Relaxed structures from a DFT study of interstitial F at the metastable form of the coincidence interface of IrAl(110) with O-terminated α-quartz SiO2(0001)

They can include metastable forms and reference structures, such as a clean host or a free molecule. Learned potentials proposed many of the starting structures, and made any amorphous part.

A periodic cell (Al64FIr64), relaxed in r2SCAN:
129
Lattice="11.9744 0 0 0 11.9744 0 0 0 11.9744" pbc="T T T"
Ir 11.765 2.709 0.011
Ir 3.141 2.893 0.012
Ir 6.027 2.984 0.012
Ir 8.928 2.971 0.012
F 1.126 4.482 0.013
Ir 6.026 5.985 0.012
Ir 8.928 5.997 0.012
Ir 3.14 6.076 0.012
Ir 11.767 6.258 0.012
Ir 3.003 9.001 0.012
Ir 5.991 8.985 0.012
Ir 8.953 8.997 0.012
Ir 11.964 9.042 0.012
Ir 3.004 11.943 0.012
Ir 8.953 11.947 0.012
Ir 11.964 11.9 0.012
Ir 5.99 11.958 0.012
Al 10.419 1.428 1.534
Al 1.497 1.492 1.466
Al 4.518 1.468 1.513
Al 7.479 1.488 1.513
Al 4.508 4.485 1.488
Al 7.49 4.484 1.506
Al 10.477 4.484 1.452
Al 1.498 7.478 1.467
Al 4.517 7.501 1.513
Al 7.479 7.481 1.513
Al 10.42 7.54 1.533
Al 1.496 10.471 1.504
Al 4.488 10.472 1.513
Al 7.473 10.472 1.518
Al 10.472 10.472 1.514
Al 1.602 4.484 1.728
Ir 3.021 2.963 3.023
Ir 5.992 2.987 3.011
Ir 8.982 2.988 3.008
Ir 11.969 2.981 2.988
Ir 3.021 6.005 3.024
Ir 5.992 5.981 3.011
Ir 8.982 5.98 3.008
Ir 11.97 5.987 2.987
Ir 0 8.977 3.012
Ir 2.991 8.975 3.006
Ir 5.988 8.978 3.013
Ir 8.969 8.984 3.019
Ir 0.001 11.966 3.012
Ir 2.991 11.968 3.006
Ir 5.988 11.965 3.013
Ir 8.969 11.959 3.019
Al 1.492 1.492 4.497
Al 4.5 1.481 4.512
Al 7.488 1.497 4.504
Al 10.479 1.491 4.503
Al 1.492 4.484 4.515
Al 4.498 4.484 4.506
Al 7.49 4.484 4.5
Al 10.487 4.484 4.49
Al 1.492 7.476 4.497
Al 4.5 7.488 4.512
Al 7.488 7.472 4.504
Al 10.479 7.478 4.503
Al 1.497 10.472 4.5
Al 4.482 10.472 4.502
Al 7.479 10.472 4.514
Al 10.484 10.472 4.505
Ir 0.001 2.987 5.999
Ir 2.997 2.985 5.999
Ir 5.994 2.989 5.999
Ir 8.987 2.99 5.999
Ir 0.001 5.981 5.999
Ir 2.998 5.984 5.999
Ir 5.994 5.98 5.999
Ir 8.988 5.978 5.999
Ir 0.001 8.975 5.999
Ir 2.99 8.975 5.999
Ir 5.988 8.976 5.999
Ir 8.982 8.974 5.999
Ir 0.002 11.969 5.999
Ir 2.99 11.968 5.999
Ir 5.988 11.967 5.999
Ir 8.982 11.969 5.999
Al 1.492 1.492 7.501
Al 4.5 1.481 7.486
Al 7.488 1.497 7.494
Al 10.479 1.491 7.495
Al 1.493 4.484 7.483
Al 4.498 4.484 7.492
Al 7.49 4.484 7.497
Al 10.487 4.484 7.508
Al 1.492 7.477 7.501
Al 4.5 7.488 7.486
Al 7.488 7.472 7.494
Al 10.479 7.478 7.495
Al 1.497 10.472 7.498
Al 4.482 10.472 7.496
Al 7.479 10.471 7.484
Al 10.484 10.472 7.493
Ir 3.02 2.964 8.975
Ir 5.992 2.988 8.987
Ir 8.982 2.988 8.99
Ir 11.969 2.981 9.01
Ir 3.021 6.005 8.974
Ir 5.992 5.981 8.987
Ir 8.982 5.98 8.99
Ir 11.969 5.987 9.011
Ir 0 8.977 8.986
Ir 2.991 8.975 8.992
Ir 5.988 8.978 8.985
Ir 8.969 8.984 8.979
Ir 0 11.967 8.986
Ir 2.991 11.968 8.992
Ir 5.988 11.965 8.985
Ir 8.969 11.959 8.979
Al 1.601 4.486 10.271
Al 10.419 1.427 10.464
Al 1.497 1.492 10.532
Al 4.518 1.468 10.485
Al 7.479 1.488 10.485
Al 4.508 4.485 10.51
Al 7.489 4.484 10.492
Al 10.477 4.484 10.546
Al 1.498 7.477 10.531
Al 4.518 7.501 10.485
Al 7.479 7.481 10.485
Al 10.42 7.54 10.465
Al 1.496 10.472 10.494
Al 4.488 10.472 10.485
Al 7.473 10.472 10.48
Al 10.472 10.471 10.484

A periodic cell (Al64FIr64), relaxed in r2SCAN:
129
Lattice="11.9744 0 0 0 11.9744 0 0 0 11.9744" pbc="T T T"
Ir 3 2.992 0.042
Ir 5.989 2.987 0.017
Ir 8.979 2.986 0.018
Ir 11.969 2.991 0.042
Ir 0.001 5.98 0.021
Ir 2.993 5.98 0.02
Ir 5.997 5.992 0.01
Ir 8.972 5.992 0.01
Ir 0 8.969 0.018
Ir 2.994 8.969 0.018
Ir 5.991 8.973 0.016
Ir 8.978 8.973 0.016
Ir 3.018 11.941 0.006
Ir 11.95 11.941 0.005
Ir 5.988 11.97 0.023
Ir 8.981 11.97 0.023
Al 1.496 1.384 1.306
Al 7.484 1.491 1.525
Al 4.554 4.543 1.494
Al 7.485 4.489 1.514
Al 10.416 4.542 1.494
Al 1.497 7.472 1.523
Al 4.494 7.483 1.516
Al 7.484 7.489 1.511
Al 10.475 7.482 1.516
Al 4.513 10.443 1.516
Al 10.456 10.443 1.516
Al 1.497 10.452 1.54
Al 7.484 10.473 1.516
Al 4.489 1.489 1.563
Al 10.479 1.488 1.562
Al 1.497 4.485 1.575
F 1.498 1.871 3.021
Ir 6.055 2.998 3.017
Ir 8.913 2.997 3.017
Ir 3.274 3.196 3.016
Ir 11.695 3.194 3.016
Ir 3.01 6.035 3.017
Ir 6.01 6.008 3.017
Ir 8.96 6.008 3.017
Ir 11.958 6.033 3.017
Ir 2.998 8.935 3.017
Ir 11.971 8.934 3.017
Ir 5.998 8.97 3.017
Ir 8.97 8.971 3.017
Ir 3.085 11.821 3.017
Ir 11.883 11.821 3.017
Ir 6.012 11.958 3.017
Ir 8.957 11.957 3.017
Al 4.489 1.489 4.471
Al 7.484 1.49 4.51
Al 10.479 1.488 4.472
Al 1.498 4.485 4.458
Al 4.553 4.543 4.54
Al 7.485 4.489 4.52
Al 10.416 4.542 4.539
Al 1.497 7.472 4.511
Al 4.494 7.483 4.518
Al 7.484 7.489 4.523
Al 10.475 7.482 4.518
Al 4.513 10.443 4.518
Al 10.456 10.443 4.518
Al 1.497 10.451 4.495
Al 7.484 10.473 4.518
Al 1.497 1.381 4.732
Ir 3 2.991 5.992
Ir 5.989 2.987 6.017
Ir 8.979 2.986 6.017
Ir 11.969 2.991 5.991
Ir 0.001 5.979 6.014
Ir 2.993 5.98 6.014
Ir 5.997 5.992 6.024
Ir 8.972 5.992 6.024
Ir 0 8.969 6.017
Ir 2.994 8.968 6.017
Ir 5.991 8.973 6.018
Ir 8.978 8.973 6.018
Ir 3.019 11.94 6.029
Ir 11.95 11.94 6.03
Ir 5.988 11.97 6.011
Ir 8.981 11.97 6.012
Al 1.497 1.494 7.52
Al 4.489 1.495 7.502
Al 7.484 1.49 7.505
Al 10.48 1.495 7.502
Al 1.497 4.473 7.495
Al 4.49 4.482 7.508
Al 7.484 4.477 7.51
Al 10.479 4.482 7.508
Al 1.497 7.471 7.506
Al 4.485 7.473 7.51
Al 7.484 7.482 7.52
Al 10.484 7.473 7.51
Al 1.497 10.463 7.511
Al 4.5 10.461 7.518
Al 7.484 10.48 7.507
Al 10.468 10.461 7.518
Ir 0 2.985 9.004
Ir 2.994 2.986 9.004
Ir 5.988 2.985 9.004
Ir 8.981 2.985 9.004
Ir 0.003 5.974 9.004
Ir 2.991 5.974 9.004
Ir 5.987 5.979 9.004
Ir 8.982 5.979 9.004
Ir 0.001 8.967 9.004
Ir 2.993 8.967 9.004
Ir 5.989 8.973 9.004
Ir 8.98 8.973 9.004
Ir 2.996 11.964 9.005
Ir 5.988 11.971 9.004
Ir 8.981 11.971 9.004
Ir 11.972 11.964 9.004
Al 1.497 1.494 10.489
Al 4.489 1.495 10.506
Al 7.484 1.49 10.504
Al 10.48 1.495 10.506
Al 1.497 4.474 10.514
Al 4.49 4.482 10.501
Al 7.484 4.477 10.498
Al 10.478 4.482 10.501
Al 1.497 7.471 10.502
Al 4.485 7.474 10.499
Al 7.484 7.482 10.489
Al 10.484 7.473 10.499
Al 1.497 10.463 10.498
Al 4.5 10.461 10.492
Al 7.484 10.48 10.502
Al 10.468 10.461 10.491

A periodic cell (Al64FIr64), relaxed in r2SCAN:
129
Lattice="11.9744 0 0 0 11.9744 0 0 0 11.9744" pbc="T T T"
Ir 0.001 2.991 0.011
Ir 2.991 2.99 0.011
Ir 5.987 2.984 0.011
Ir 8.979 2.984 0.011
Ir -0.001 5.988 0.011
Ir 2.992 5.988 0.011
Ir 5.984 5.981 0.011
Ir 8.982 5.981 0.011
Ir -0.001 8.977 0.011
Ir 2.993 8.977 0.011
Ir 5.986 8.977 0.011
Ir 8.98 8.977 0.011
Ir 2.994 11.971 0.011
Ir 5.989 11.966 0.011
Ir 8.977 11.966 0.011
Ir 11.973 11.971 0.011
Al 1.496 1.499 1.496
Al 4.495 1.491 1.506
Al 7.483 1.488 1.509
Al 10.471 1.491 1.506
Al 1.496 4.497 1.508
Al 4.48 4.478 1.498
Al 7.483 4.481 1.504
Al 10.486 4.479 1.498
Al 1.496 7.481 1.51
Al 4.491 7.487 1.513
Al 7.484 7.486 1.495
Al 10.475 7.487 1.513
Al 1.496 10.469 1.505
Al 4.49 10.474 1.508
Al 7.483 10.466 1.521
Al 10.476 10.474 1.508
Ir 0.009 0.01 2.991
Ir 2.983 0.01 2.991
Ir 0.003 2.991 2.997
Ir 2.99 2.991 2.997
Ir 5.986 2.986 2.999
Ir 8.98 2.986 2.999
Ir -0.001 5.988 3.004
Ir 2.993 5.987 3.004
Ir 5.962 5.958 2.986
Ir 9.004 5.958 2.987
Ir 0.001 8.978 2.999
Ir 2.991 8.978 2.999
Ir 5.98 8.983 3.024
Ir 8.986 8.983 3.024
Ir 5.987 11.972 3.002
Ir 8.979 11.972 3.002
Al 7.483 7.375 4.285
Al 1.496 1.506 4.492
Al 4.487 1.5 4.498
Al 7.483 1.49 4.505
Al 10.48 1.5 4.498
Al 1.496 4.49 4.497
Al 4.468 4.46 4.498
Al 7.483 4.469 4.521
Al 10.499 4.461 4.498
Al 1.496 7.482 4.506
Al 4.491 7.48 4.543
Al 10.475 7.481 4.544
Al 1.496 10.481 4.496
Al 4.428 10.534 4.476
Al 10.54 10.535 4.476
Al 7.484 10.477 4.557
Ir 0.021 0.026 5.998
Ir 2.971 0.026 5.998
Ir 5.97 0.05 5.998
Ir 8.996 0.052 5.998
Ir 0.01 2.988 5.998
Ir 2.982 2.988 5.998
Ir 5.983 2.952 5.999
Ir 8.984 2.953 5.998
Ir 5.895 5.839 5.998
Ir 9.07 5.84 5.998
Ir 0.024 5.975 5.998
Ir 2.969 5.975 5.998
F 7.483 7.864 5.997
Ir 0.067 8.99 5.999
Ir 2.924 8.989 5.998
Ir 5.706 9.186 5.999
Ir 9.26 9.189 5.999
Al 7.484 10.477 7.44
Al 1.496 1.506 7.505
Al 4.487 1.5 7.499
Al 7.483 1.489 7.492
Al 10.48 1.5 7.499
Al 1.496 4.49 7.499
Al 4.467 4.461 7.499
Al 7.483 4.469 7.476
Al 10.499 4.461 7.499
Al 1.496 7.482 7.491
Al 4.491 7.48 7.454
Al 10.475 7.481 7.453
Al 1.496 10.481 7.501
Al 4.427 10.534 7.521
Al 10.539 10.535 7.521
Al 7.484 7.374 7.711
Ir 0.009 0.01 9.006
Ir 2.983 0.01 9.006
Ir 0.003 2.991 9
Ir 2.99 2.991 9
Ir 5.986 2.986 8.998
Ir 8.98 2.986 8.998
Ir -0.001 5.988 8.993
Ir 2.993 5.987 8.993
Ir 5.962 5.957 9.011
Ir 9.005 5.958 9.01
Ir 0.001 8.978 8.998
Ir 2.991 8.978 8.998
Ir 5.981 8.983 8.972
Ir 8.986 8.983 8.974
Ir 5.987 11.972 8.995
Ir 8.979 11.972 8.995
Al 1.496 1.5 10.501
Al 4.495 1.491 10.491
Al 7.483 1.488 10.488
Al 10.471 1.491 10.491
Al 1.496 4.497 10.488
Al 4.48 4.478 10.499
Al 7.483 4.481 10.493
Al 10.486 4.478 10.499
Al 1.496 7.482 10.486
Al 4.491 7.487 10.484
Al 7.483 7.486 10.501
Al 10.475 7.487 10.484
Al 1.496 10.469 10.492
Al 4.49 10.474 10.489
Al 7.483 10.465 10.476
Al 10.476 10.474 10.489

A periodic cell (Al63FIr63O72Si30), relaxed in r2SCAN with the first 38 atoms held:
229
Lattice="0 8.4671 0 -14.9678 0 0 -0.5957 -0.9874 24.3808" pbc="T T T"
Al -13.239 5.797 0.033
Ir -11.657 3.868 0.146
Al -4.309 5.951 0.081
Ir -5.744 3.912 0.221
Ir -14.895 3.961 0.208
Ir -8.651 4.042 0.193
Ir -2.749 4.044 0.239
Ir -8.664 8.09 0.151
Ir -14.698 8.233 0.214
Ir -11.919 8.235 0.2
Ir -2.847 8.153 0.22
Ir -5.692 8.268 0.215
Si -12.256 1.557 21.5
Si -9.775 5.786 21.554
Si -14.774 5.717 21.72
Si -7.332 1.705 21.752
Si -2.222 1.683 21.795
Si -4.748 5.97 21.777
O -13.635 0.93 21.986
O -1.036 4.882 22.315
O -11.019 5.281 22.415
O -5.954 1.797 22.627
O -8.52 5.962 22.594
O -3.39 6.124 22.657
O -8.517 1.455 22.835
O -11.308 1.643 22.833
O -3.344 1.231 22.923
O -0.981 1.627 22.895
O -5.862 5.511 22.922
O -13.757 5.891 22.994
Al -14.227 0.885 23.607
Al -2.142 5.131 23.638
Al -4.931 0.855 23.801
Al -7.631 5.021 23.814
Al -10.921 5.033 24.148
Al -10.831 0.613 24.221
Al -1.972 0.691 24.34
Al -7.91 0.736 24.374
Al -13.248 3.77 2.091
Al -10.248 3.798 2.134
Al -10.276 8.022 2.074
Al -1.28 8.027 2.145
Ir -14.783 1.719 2.196
Ir -11.755 1.678 2.179
Ir -8.786 1.669 2.151
Ir -5.791 1.694 2.215
Ir -2.8 1.684 2.191
Al -7.272 3.808 2.176
Al -4.281 3.787 2.197
Al -1.311 3.82 2.228
Ir -14.758 5.913 2.181
Ir -11.774 5.909 2.152
Ir -8.79 5.924 2.179
Ir -5.796 5.92 2.196
Ir -2.784 5.943 2.238
Al -13.288 8.049 2.211
Al -7.269 8.016 2.168
Al -4.29 8.048 2.224
Al -13.275 1.702 4.24
Al -10.298 1.691 4.226
Al -13.286 5.923 4.231
Al -10.278 5.926 4.226
Al -7.29 1.693 4.251
Al -4.298 1.695 4.276
Al -1.308 1.699 4.251
Ir -14.765 3.805 4.3
Ir -11.782 3.814 4.268
Ir -8.791 3.793 4.276
Ir -5.798 3.81 4.308
Ir -2.809 3.811 4.314
Al -7.307 5.927 4.251
Al -4.301 5.932 4.26
Al -1.29 5.935 4.269
Ir -11.78 8.025 4.27
Ir -8.795 8.047 4.275
Ir -5.801 8.036 4.308
Ir -2.793 8.044 4.318
Ir -14.784 8.052 4.297
Ir -11.79 1.682 6.343
Ir -8.807 1.7 6.349
Ir -11.79 5.926 6.345
Ir -14.784 1.689 6.377
Ir -5.801 1.691 6.378
Ir -2.808 1.701 6.38
Al -13.282 3.811 6.415
Al -10.303 3.807 6.402
Al -7.305 3.807 6.417
Al -4.316 3.808 6.437
Al -1.297 3.808 6.411
Ir -14.786 5.932 6.369
Ir -8.802 5.912 6.351
Ir -5.8 5.921 6.375
Ir -2.806 5.919 6.378
Al -13.295 8.043 6.416
Al -10.296 8.043 6.372
Al -7.306 8.047 6.414
Al -4.288 8.05 6.423
Al -1.325 8.053 6.445
Ir -11.779 3.828 8.447
Ir -8.834 8.063 8.42
Al -13.273 1.72 8.476
Al -10.335 1.703 8.48
Al -7.317 1.688 8.485
Al -4.296 1.693 8.543
Al -1.351 1.687 8.549
Ir -14.809 3.815 8.468
Ir -8.789 3.806 8.511
Ir -5.845 3.818 8.517
Ir -2.81 3.808 8.475
Al -13.331 5.908 8.487
Al -10.298 5.926 8.473
Al -4.292 5.945 8.502
Al -7.321 5.952 8.479
Al -1.329 5.95 8.52
Ir -11.793 8.028 8.452
Ir -14.784 8.054 8.492
Ir -5.796 8.058 8.456
Ir -2.831 8.065 8.49
Ir -8.892 1.617 10.517
Ir -14.766 1.681 10.471
Ir -5.794 1.679 10.525
Ir -11.805 1.824 10.486
Ir -11.816 5.847 10.488
Ir -14.839 6.02 10.513
Ir -5.837 5.979 10.476
Ir -8.798 6.072 10.489
Al -7.316 -0.354 10.627
Ir -2.816 6.048 10.567
Ir -13.261 -0.392 10.69
Ir -2.891 1.629 10.691
Al -4.27 3.897 10.663
Ir -7.351 3.798 10.871
Ir -1.242 3.836 10.887
Al -10.105 3.875 10.934
Al -13.479 3.831 11.139
Al -10.541 7.973 11.14
Al -1.276 -0.356 11.295
Al -4.415 7.869 11.316
Al -7.259 5.776 12.515
Al -4.562 1.621 12.64
Al -9.377 1.392 12.799
Al -1.201 2.206 12.831
F -10.436 4.13 12.793
Al -1.993 5.212 12.801
Al -11.812 5.263 12.817
O -13.098 4.026 13.014
O -10.351 -0.077 13.053
O -4.812 -0.117 13.141
O -1.114 0.245 13.076
O -7.49 4.147 13.163
O -2.313 3.694 13.735
O -6.916 6.85 13.806
O -14.898 2.402 14.015
O -2.005 6.452 14.003
O -4.548 2.467 14.114
O -11.799 6.414 14.071
O -9.12 2.295 14.201
Si -5.854 -0.571 14.364
Si -13.813 3.48 14.42
Si -11.011 7.747 14.446
Si -8.264 3.626 14.499
Si -1.311 7.817 14.467
Si -3.525 3.459 14.819
O -6.654 0.727 14.903
O -11.942 0.411 15.105
O -14.475 4.791 15.097
O -9.161 4.843 15.075
O -4.287 4.825 15.191
O -2.195 0.365 15.379
O -12.644 2.915 15.399
O -14.986 7.372 15.371
O -9.787 7.391 15.444
O -7.174 3.232 15.629
O -4.979 7.319 15.589
O -2.8 2.851 16.123
Si -12.07 1.614 16.181
Si -6.841 1.743 16.156
Si -14.537 6.01 16.153
Si -9.384 6.002 16.176
Si -4.48 5.972 16.308
Si -2.163 1.442 16.583
O -10.621 1.916 16.83
O -13.093 6.247 16.828
O -5.46 1.857 16.976
O -8.015 6.274 16.977
O -3.081 6.268 17.032
O -8.042 1.223 17.109
O -0.664 1.704 17.084
O -10.565 5.527 17.169
O -0.603 5.585 17.34
O -13.081 1.174 17.366
O -5.534 5.516 17.444
O -3.099 0.929 17.797
Si -9.467 1.403 17.847
Si -11.989 5.742 17.896
Si -7.003 5.684 18.078
Si -2.006 5.769 18.115
Si -14.464 1.421 18.155
Si -4.575 1.417 18.238
O -9.869 -0.024 18.492
O -7.496 4.246 18.604
O -12.424 4.337 18.56
O -5.295 0.166 18.928
O -2.519 4.416 18.856
O -14.853 0.113 19.019
O -9.339 2.47 19.056
O -11.864 6.851 19.058
O -14.358 2.686 19.151
O -4.464 2.655 19.27
O -1.891 6.891 19.26
O -6.982 6.685 19.355
Si -10.829 -0.551 19.686
Si -8.476 3.641 19.733
Si -13.319 3.76 19.775
Si -3.521 3.77 19.944
Si -6.211 -0.546 20.025
Si -0.959 -0.523 20.035
O -11.621 0.694 20.302
O -9.44 4.767 20.339
O -14.141 4.972 20.444
O -4.5 4.876 20.622
O -7.247 0.482 20.695
O -1.954 0.598 20.659
O -12.418 3.054 20.902
O -7.557 3.077 20.945
O -9.984 7.236 20.87
O -2.647 3.061 21.116
O -5.203 7.381 21.178
O -15.197 7.199 21.252

A periodic cell (Al63FIr63O72Si30), relaxed in r2SCAN with the first 38 atoms held:
229
Lattice="0 8.4671 0 -14.9678 0 0 -0.5957 -0.9874 24.3808" pbc="T T T"
Al -13.239 5.797 0.033
Ir -11.657 3.868 0.146
Al -4.309 5.951 0.081
Ir -5.744 3.912 0.221
Ir -14.895 3.961 0.208
Ir -8.651 4.042 0.193
Ir -2.749 4.044 0.239
Ir -8.664 8.09 0.151
Ir -14.698 8.233 0.214
Ir -11.919 8.235 0.2
Ir -2.847 8.153 0.22
Ir -5.692 8.268 0.215
Si -12.256 1.557 21.5
Si -9.775 5.786 21.554
Si -14.774 5.717 21.72
Si -7.332 1.705 21.752
Si -2.222 1.683 21.795
Si -4.748 5.97 21.777
O -13.635 0.93 21.986
O -1.036 4.882 22.315
O -11.019 5.281 22.415
O -5.954 1.797 22.627
O -8.52 5.962 22.594
O -3.39 6.124 22.657
O -8.517 1.455 22.835
O -11.308 1.643 22.833
O -3.344 1.231 22.923
O -0.981 1.627 22.895
O -5.862 5.511 22.922
O -13.757 5.891 22.994
Al -14.227 0.885 23.607
Al -2.142 5.131 23.638
Al -4.931 0.855 23.801
Al -7.631 5.021 23.814
Al -10.921 5.033 24.148
Al -10.831 0.613 24.221
Al -1.972 0.691 24.34
Al -7.91 0.736 24.374
Al -13.242 3.765 2.09
Al -10.24 3.792 2.133
Al -10.268 8.017 2.075
Al -1.272 8.023 2.147
Ir -14.773 1.715 2.199
Ir -11.745 1.672 2.182
Ir -8.777 1.663 2.153
Ir -5.779 1.689 2.217
Ir -2.788 1.68 2.194
Al -7.262 3.803 2.175
Al -4.27 3.783 2.196
Al -1.303 3.816 2.228
Ir -14.749 5.909 2.183
Ir -11.764 5.904 2.153
Ir -8.779 5.919 2.181
Ir -5.785 5.916 2.199
Ir -2.773 5.94 2.239
Al -13.28 8.045 2.213
Al -7.261 8.012 2.169
Al -4.28 8.044 2.225
Al -13.259 1.692 4.246
Al -10.283 1.681 4.23
Al -13.271 5.918 4.229
Al -10.26 5.92 4.226
Al -7.273 1.685 4.252
Al -4.276 1.689 4.279
Al -1.291 1.693 4.257
Ir -14.749 3.799 4.301
Ir -11.766 3.804 4.268
Ir -8.773 3.784 4.273
Ir -5.778 3.803 4.307
Ir -2.79 3.806 4.317
Al -7.288 5.922 4.254
Al -4.284 5.928 4.262
Al -1.273 5.93 4.272
Ir -14.766 8.046 4.301
Ir -11.762 8.017 4.275
Ir -8.779 8.039 4.279
Ir -5.783 8.03 4.311
Ir -2.775 8.039 4.323
Ir -11.765 1.674 6.348
Ir -11.77 5.914 6.345
Ir -8.779 5.902 6.348
Ir -14.761 1.678 6.384
Ir -8.782 1.689 6.354
Ir -5.775 1.682 6.379
Ir -2.782 1.694 6.388
Al -13.265 3.797 6.412
Al -10.278 3.794 6.392
Al -7.266 3.8 6.402
Al -4.293 3.802 6.439
Al -1.27 3.8 6.418
Ir -14.757 5.926 6.37
Ir -5.773 5.916 6.381
Ir -2.783 5.915 6.38
Al -13.268 8.037 6.425
Al -10.279 8.034 6.388
Al -7.281 8.036 6.417
Al -4.261 8.043 6.43
Al -1.295 8.049 6.458
Ir -11.738 3.793 8.44
Ir -8.799 8.043 8.428
Al -13.245 1.712 8.49
Al -10.292 1.683 8.505
Al -7.283 1.68 8.473
Al -4.276 1.691 8.546
Ir -14.782 3.806 8.474
Ir -8.745 3.815 8.477
Ir -5.818 3.82 8.52
Ir -2.79 3.805 8.473
Al -13.256 5.901 8.484
Al -10.284 5.929 8.46
Al -7.292 5.948 8.492
Al -4.252 5.945 8.525
Al -1.311 5.949 8.491
Ir -14.737 8.045 8.506
Ir -11.764 8.043 8.469
Ir -5.767 8.046 8.463
Ir -2.799 8.064 8.501
Al -1.305 1.683 8.567
Ir -14.767 5.913 10.436
Ir -8.83 1.578 10.5
Ir -14.693 1.67 10.508
Ir -5.79 1.674 10.523
Ir -11.786 5.778 10.499
Ir -5.808 5.959 10.493
Ir -8.813 6.055 10.501
Al -7.273 -0.386 10.649
Ir -11.726 1.751 10.581
Ir -2.713 6.049 10.586
Ir -2.883 1.616 10.677
Al -10.14 3.846 10.673
Al -4.214 3.905 10.677
Ir -13.283 8.018 10.828
Ir -7.359 3.768 10.873
Ir -1.223 3.79 10.867
Al -10.548 7.875 11.21
Al -1.24 -0.33 11.305
Al -13.253 3.705 11.253
Al -4.372 7.851 11.327
Al -7.23 5.757 12.528
Al -10.101 1.625 12.605
Al -4.539 1.633 12.632
Al -13.12 6.062 12.687
Al -1.103 2.218 12.873
Al -1.728 5.353 12.889
O -10.438 -0.092 13.04
O -13.151 4.221 13.046
O -4.811 -0.093 13.131
O -1.107 0.273 13.103
O -7.567 4.117 13.105
F -14.919 6.065 13.09
O -2.181 3.805 13.749
O -6.871 6.813 13.822
O -9.553 2.524 13.938
O -14.791 2.437 14.036
O -2.247 6.58 14.039
O -12.223 6.666 14.023
O -4.443 2.546 14.055
Si -5.851 -0.554 14.354
Si -8.489 3.638 14.371
Si -11.201 7.816 14.414
Si -13.771 3.579 14.464
Si -1.421 7.867 14.506
Si -3.455 3.57 14.772
O -6.672 0.745 14.858
O -9.275 4.933 14.931
O -11.976 0.604 15.049
O -4.299 4.889 15.141
O -14.516 4.783 15.244
O -2.25 0.509 15.351
O -12.583 3.068 15.441
O -10.035 7.365 15.437
O -7.478 3.139 15.532
O -15.145 7.379 15.465
O -4.976 7.391 15.601
Si -6.949 1.733 16.112
O -2.799 2.979 16.124
Si -9.522 5.994 16.119
Si -12.08 1.729 16.197
Si -14.614 6.044 16.242
Si -4.518 6.008 16.282
Si -2.216 1.548 16.584
O -10.629 1.957 16.87
O -13.167 6.328 16.899
O -8.148 6.258 16.926
O -5.584 1.963 16.95
O -8.089 1.137 17.093
O -0.724 1.752 17.124
O -10.657 5.454 17.133
O -3.15 6.271 17.076
O -13.122 1.255 17.348
O -5.639 5.533 17.346
O -0.658 5.594 17.431
O -3.199 1.015 17.748
Si -9.489 1.38 17.862
Si -12.049 5.724 17.902
Si -7.093 5.704 18.012
Si -14.505 1.428 18.159
Si -4.681 1.474 18.192
Si -2.078 5.774 18.161
O -9.921 -0.047 18.483
O -12.509 4.307 18.528
O -7.542 4.262 18.576
O -5.369 0.198 18.872
O -2.574 4.406 18.876
O -14.885 0.079 18.972
O -9.311 2.428 19.082
O -11.859 6.786 19.102
O -14.401 2.642 19.218
O -4.549 2.671 19.273
O -7.038 6.713 19.285
O -1.968 6.897 19.308
Si -10.849 -0.576 19.697
Si -8.476 3.636 19.732
Si -13.35 3.736 19.782
Si -6.241 -0.549 19.985
Si -0.974 -0.532 20.026
Si -3.573 3.751 19.954
O -11.64 0.671 20.309
O -9.446 4.752 20.348
O -14.145 4.958 20.456
O -4.534 4.855 20.645
O -7.254 0.472 20.707
O -1.938 0.611 20.655
O -12.407 3.05 20.89
O -7.542 3.079 20.939
O -9.975 7.238 20.877
O -2.683 3.048 21.116
O -5.216 7.354 21.118
O -15.191 7.195 21.235
